Relaxed structures: Im-3m Nb(110) on P2/c ZnWO4(010)

6 cells of Nb(110) on 2 of ZnWO4(010), with [1-10] along [100]; the film is strained by +0.2% and −0.9% in the plane and +0.5% along its normal. The learned potential PET-MAD placed the film on the substrate, for up to three pairs of terminations. DFT then relaxed up to 6 Å on each side of the interface, with the rest of the substrate held and the rest of the film rigid, and the same atoms of each slab alone.

The interface (Nb30O64W16Zn16), relaxed in r2SCAN+rVV10:
126
Lattice="4.661 0 0 0.0823 9.8163 0 0 0 46.08" pbc="T T F"
O 3.482 2.785 6.921
O 1.23 4.588 6.922
O 3.523 7.693 6.921
O 1.271 9.496 6.922
Zn 4.665 1.235 7.457
Zn 4.707 6.143 7.457
W 2.355 3.686 7.967
W 2.396 8.594 7.967
O 3.361 0.275 8.494
O 1.313 2.187 8.494
O 3.403 5.183 8.494
O 1.354 7.095 8.494
O 3.366 2.75 9.673
O 1.351 4.616 9.671
O 3.407 7.658 9.673
O 1.393 9.524 9.671
W 2.34 1.228 10.143
W 2.381 6.137 10.143
Zn 4.691 3.682 10.887
Zn 4.732 8.59 10.887
O 3.53 0.475 11.24
O 1.146 1.979 11.239
O 3.571 5.383 11.24
O 1.187 6.887 11.239
O 3.552 2.93 12.617
O 1.171 4.432 12.617
O 3.593 7.838 12.617
O 1.212 9.341 12.617
Zn 0.01 1.227 12.935
Zn 0.051 6.135 12.935
W 2.361 3.681 13.727
W 2.402 8.589 13.727
O 3.347 0.316 14.167
O 1.334 2.138 14.167
O 3.389 5.224 14.167
O 1.375 7.046 14.167
O 3.368 2.77 15.367
O 1.355 4.592 15.367
O 3.409 7.678 15.367
O 1.396 9.5 15.367
W 2.341 1.227 15.807
W 2.382 6.135 15.807
Zn 0.031 3.681 16.599
Zn 0.072 8.589 16.599
O 3.531 0.476 16.918
O 1.151 1.978 16.918
O 3.572 5.384 16.918
O 1.192 6.886 16.918
O 3.552 2.93 18.305
O 1.171 4.432 18.305
O 3.593 7.838 18.305
O 1.212 9.341 18.305
Zn 0.01 1.227 18.624
Zn 0.051 6.135 18.624
W 2.361 3.681 19.416
W 2.402 8.589 19.416
O 3.347 0.316 19.856
O 1.334 2.138 19.856
O 3.389 5.224 19.856
O 1.375 7.046 19.856
O 3.368 2.77 21.055
O 1.355 4.592 21.055
O 3.409 7.678 21.055
O 1.396 9.5 21.055
W 2.341 1.227 21.495
W 2.382 6.135 21.495
Zn 0.031 3.681 22.287
Zn 0.072 8.589 22.287
O 3.531 0.476 22.607
O 1.151 1.978 22.607
O 3.572 5.384 22.607
O 1.192 6.886 22.607
O 3.505 2.861 23.976
O 1.146 4.418 23.977
O 3.622 7.87 23.994
O 1.212 9.366 23.97
Zn 4.606 1.171 24.346
Zn 0.095 6.17 24.304
W 2.352 3.664 25.075
W 2.394 8.602 25.089
O 3.497 5.136 25.522
O 1.431 7.06 25.577
O 3.26 0.335 25.7
O 1.114 2.211 25.656
O 1.418 4.736 26.644
O 1.274 9.439 26.648
O 3.123 2.778 26.725
O 3.507 7.685 26.68
Zn 0.031 3.619 27.158
W 2.567 6.127 27.167
W 2.067 1.206 27.266
Zn 4.7 8.687 27.887
O 3.813 5.104 28.293
O 3.462 0.922 28.535
O 1.068 2.509 28.478
O 1.422 6.952 28.49
Nb 0.364 0.956 29.906
Nb 2.696 2.561 29.933
Nb 2.649 5.863 29.888
Nb 2.719 9.17 29.938
Nb 0.352 4.157 29.984
Nb 0.303 7.485 30.191
Nb 2.687 0.912 32.261
Nb 0.373 2.563 32.28
Nb 2.698 4.182 32.279
Nb 0.328 5.79 32.33
Nb 0.386 9.126 32.341
Nb 2.662 7.469 32.35
Nb 0.327 0.905 34.602
Nb 2.671 2.541 34.602
Nb 0.354 4.177 34.602
Nb 2.698 5.813 34.602
Nb 0.381 7.449 34.602
Nb 2.726 9.085 34.602
Nb 2.656 0.903 36.955
Nb 0.34 2.539 36.955
Nb 2.684 4.175 36.955
Nb 0.367 5.811 36.955
Nb 2.711 7.447 36.955
Nb 0.395 9.084 36.955
Nb 0.326 0.899 39.19
Nb 2.67 2.535 39.19
Nb 0.353 4.171 39.19
Nb 2.698 5.807 39.19
Nb 0.381 7.443 39.19
Nb 2.725 9.079 39.19

The strained slab of Im-3m Nb(110) alone (Nb30), relaxed in r2SCAN+rVV10:
30
Lattice="4.661 0 0 0.0823 9.8163 0 0 0 22.4" pbc="T T F"
Nb 0.252 0.807 6.651
Nb 2.596 2.443 6.651
Nb 0.28 4.079 6.651
Nb 2.624 5.715 6.651
Nb 0.307 7.351 6.651
Nb 2.651 8.988 6.651
Nb 2.583 0.808 8.877
Nb 0.266 2.445 8.877
Nb 2.61 4.08 8.877
Nb 0.293 5.717 8.877
Nb 2.638 7.353 8.877
Nb 0.321 8.989 8.877
Nb 0.252 0.81 11.198
Nb 2.596 2.446 11.198
Nb 0.28 4.082 11.198
Nb 2.624 5.718 11.198
Nb 0.307 7.354 11.198
Nb 2.651 8.99 11.198
Nb 2.582 0.808 13.551
Nb 0.265 2.444 13.551
Nb 2.61 4.08 13.551
Nb 0.293 5.716 13.551
Nb 2.637 7.352 13.551
Nb 0.32 8.988 13.551
Nb 0.252 0.804 15.785
Nb 2.596 2.44 15.785
Nb 0.279 4.076 15.785
Nb 2.623 5.712 15.785
Nb 0.306 7.348 15.785
Nb 2.651 8.984 15.785
